Relaxed structures from a DFT study of B on N's site at the coherent twin boundary through the cations on (111) in TiN (Fm-3m)

They can include metastable forms and reference structures, such as a clean host or a free molecule. Learned potentials proposed many of the starting structures, and made any amorphous part.

A guest at one site (BN125Ti126), relaxed in r2SCAN:
252
Lattice="8.9782 0 0 -4.4891 7.7754 0 0 0 34.3876" pbc="T T T"
Ti 1.499 0.866 1.158
Ti 4.489 0.87 1.161
Ti 7.479 0.866 1.158
Ti 0 3.46 1.158
Ti 2.998 3.453 1.161
Ti 5.98 3.453 1.161
Ti -1.493 6.045 1.158
Ti 1.493 6.045 1.158
Ti 4.489 6.044 1.158
N 0 1.736 2.385
N 3.002 1.733 2.383
N 5.976 1.733 2.383
N -1.495 4.32 2.372
N 1.495 4.32 2.372
N 4.489 4.309 2.383
N -2.986 6.908 2.385
N 0 6.91 2.372
N 2.986 6.908 2.385
Ti 0 0 3.592
Ti 3 0.003 3.589
Ti 5.979 0.003 3.589
Ti 1.503 2.596 3.589
Ti 4.489 2.592 3.615
Ti 7.476 2.596 3.589
Ti 0 5.184 3.591
Ti 2.992 5.176 3.589
Ti 5.986 5.176 3.589
N 1.495 0.863 4.828
N 4.489 0.86 4.833
N 7.483 0.863 4.828
N 0 3.455 4.828
N 2.989 3.458 4.833
N 5.989 3.458 4.833
N -1.497 6.048 4.828
N 1.497 6.048 4.828
N 4.489 6.049 4.828
Ti 2.993 1.728 6.044
Ti 5.985 1.728 6.044
Ti 4.489 4.319 6.044
Ti 0 1.729 6.05
Ti -1.499 4.318 6.05
Ti 1.499 4.318 6.05
Ti -2.992 6.911 6.05
Ti 0 6.914 6.05
Ti 2.992 6.911 6.05
N 0 0 7.235
N 2.992 0 7.237
N 5.986 0 7.237
N -1.496 2.591 7.237
N 1.496 2.591 7.237
N 4.489 2.592 7.236
N -2.993 5.184 7.237
N 0 5.184 7.236
N 2.993 5.184 7.237
Ti 1.496 0.864 8.53
Ti 4.489 0.864 8.531
Ti 7.482 0.864 8.53
Ti 0 3.456 8.53
Ti 2.993 3.456 8.531
Ti 5.986 3.456 8.531
Ti -1.496 6.048 8.53
Ti 1.496 6.048 8.53
Ti 4.489 6.047 8.53
N 0 0 9.823
N 2.993 -0.001 9.824
N 5.986 -0.001 9.824
N -1.496 2.592 9.824
N 1.496 2.592 9.824
N 4.489 2.592 9.823
N -2.992 5.184 9.824
N 0 5.184 9.824
N 2.992 5.184 9.824
Ti 0 1.728 11.011
Ti 2.993 1.728 11.011
Ti 5.985 1.728 11.011
Ti -1.497 4.319 11.012
Ti 1.497 4.319 11.012
Ti 4.489 4.319 11.011
Ti -2.993 6.911 11.011
Ti 0 6.912 11.012
Ti 2.993 6.911 11.011
N 1.497 0.864 12.231
N 4.489 0.864 12.231
N 7.482 0.864 12.231
N 0 3.456 12.23
N 2.993 3.456 12.231
N 5.985 3.456 12.231
N -1.496 6.048 12.23
N 1.496 6.048 12.23
N 4.489 6.047 12.231
Ti 0 0 13.468
Ti 2.992 0 13.468
Ti 5.986 0 13.468
Ti -1.496 2.592 13.468
Ti 1.496 2.592 13.468
Ti 4.489 2.592 13.469
Ti -2.993 5.184 13.468
Ti 0 5.184 13.468
Ti 2.993 5.184 13.468
N 0 1.728 14.682
N 2.993 1.728 14.681
N 5.985 1.728 14.681
N -1.496 4.32 14.682
N 1.496 4.32 14.682
N 4.489 4.32 14.681
N -2.993 6.911 14.682
N 0 6.912 14.682
N 2.993 6.911 14.682
Ti 1.496 0.864 15.896
Ti 4.489 0.864 15.897
Ti 7.482 0.864 15.896
Ti 0 3.456 15.897
Ti 2.993 3.456 15.897
Ti 5.985 3.456 15.897
Ti -1.496 6.047 15.897
Ti 1.496 6.047 15.897
Ti 4.489 6.047 15.896
N 0 0 17.121
N 2.993 0 17.121
N 5.986 0 17.121
N -1.496 2.592 17.121
N 1.496 2.592 17.121
N 4.489 2.592 17.121
N -2.993 5.184 17.121
N 0 5.184 17.121
N 2.993 5.184 17.121
Ti 0 1.728 18.346
Ti 2.993 1.728 18.345
Ti 5.985 1.728 18.345
Ti -1.496 4.32 18.345
Ti 1.496 4.32 18.345
Ti 4.489 4.32 18.345
Ti -2.993 6.911 18.346
Ti 0 6.911 18.345
Ti 2.993 6.911 18.346
N 1.496 0.864 19.561
N 4.489 0.864 19.561
N 7.482 0.864 19.561
N 0 3.456 19.561
N 2.993 3.456 19.561
N 5.986 3.456 19.561
N -1.496 6.048 19.561
N 1.496 6.048 19.561
N 4.489 6.047 19.561
Ti 0 0 20.774
Ti 2.992 0 20.774
Ti 5.986 0 20.774
Ti -1.496 2.591 20.774
Ti 1.496 2.591 20.774
Ti 4.489 2.592 20.774
Ti -2.993 5.184 20.774
Ti 0 5.184 20.774
Ti 2.993 5.184 20.774
N 0 1.728 22.012
N 2.993 1.728 22.012
N 5.986 1.728 22.012
N -1.496 4.32 22.011
N 1.496 4.32 22.011
N 4.489 4.32 22.012
N -2.993 6.911 22.012
N 0 6.911 22.011
N 2.993 6.911 22.012
Ti 1.496 0.864 23.231
Ti 4.489 0.864 23.23
Ti 7.482 0.864 23.231
Ti 0 3.456 23.231
Ti 2.992 3.456 23.23
Ti 5.986 3.456 23.23
Ti -1.496 6.047 23.231
Ti 1.496 6.047 23.231
Ti 4.489 6.048 23.231
N 0 0 24.419
N 2.993 0.001 24.419
N 5.986 0.001 24.419
N -1.497 2.591 24.419
N 1.497 2.591 24.419
N 4.489 2.592 24.419
N -2.993 5.183 24.419
N 0 5.184 24.419
N 2.993 5.183 24.419
Ti 0 1.728 25.713
Ti 2.993 1.728 25.712
Ti 5.985 1.728 25.712
Ti -1.497 4.32 25.711
Ti 1.497 4.32 25.711
Ti 4.489 4.32 25.712
Ti -2.993 6.911 25.713
Ti 0 6.912 25.711
Ti 2.993 6.911 25.713
N 0 0 27.008
N 2.992 0 27.005
N 5.986 0 27.005
N -1.496 2.591 27.005
N 1.496 2.591 27.005
N 4.489 2.592 27.007
N -2.993 5.184 27.005
N 0 5.184 27.006
N 2.993 5.184 27.005
Ti 1.497 0.864 28.192
Ti 4.489 0.861 28.192
Ti 7.481 0.864 28.192
Ti 0 3.456 28.198
Ti 2.99 3.457 28.192
Ti 5.988 3.457 28.192
Ti -1.496 6.047 28.198
Ti 1.496 6.047 28.198
Ti 4.489 6.046 28.192
N 0 1.726 29.415
N 2.992 1.727 29.414
N 5.986 1.727 29.414
N -1.5 4.317 29.409
N 1.5 4.317 29.409
N 4.489 4.321 29.414
N -2.994 6.912 29.415
N 0 6.916 29.409
N 2.994 6.912 29.415
Ti 0 5.184 30.628
Ti 0 0 30.651
Ti -1.497 2.599 30.653
Ti 1.497 2.599 30.653
Ti 4.489 2.592 30.652
Ti -2.986 5.179 30.653
Ti 2.986 5.179 30.653
Ti -1.489 7.772 30.653
Ti 1.489 7.772 30.653
N 1.503 0.868 31.857
N 4.489 0.865 31.87
N 7.475 0.868 31.857
N 0 3.467 31.859
N 2.994 3.455 31.87
N 5.984 3.455 31.87
N -1.487 6.042 31.859
N 1.487 6.042 31.859
N 4.489 6.04 31.857
Ti 0 1.731 33.084
Ti 2.997 1.73 33.084
Ti 5.982 1.73 33.084
Ti -1.491 4.323 33.081
Ti 1.491 4.323 33.081
Ti 4.489 4.315 33.084
Ti -2.99 6.91 33.084
Ti 0 6.906 33.081
Ti 2.99 6.91 33.084
B 0 0 34.315
N 3.007 0 34.315
N 5.971 0 34.315
N -1.504 2.604 34.315
N 1.504 2.604 34.315
N 4.489 2.592 34.315
N -2.986 5.171 34.315
N 0 5.184 34.315
N 2.986 5.171 34.315
